Relaxed crystal structures

MgPd5S (P4/mmm), relaxed in r2SCAN:
{"group": "P4/mmm", "cell": {"a": 3.941, "c": 6.867}, "sites": [["Mg", "1a", 0, 0, 0], ["Pd", "1c", 0.5, 0.5, 0], ["Pd", "4i", 0, 0.5, 0.2891], ["S", "1d", 0.5, 0.5, 0.5]]}
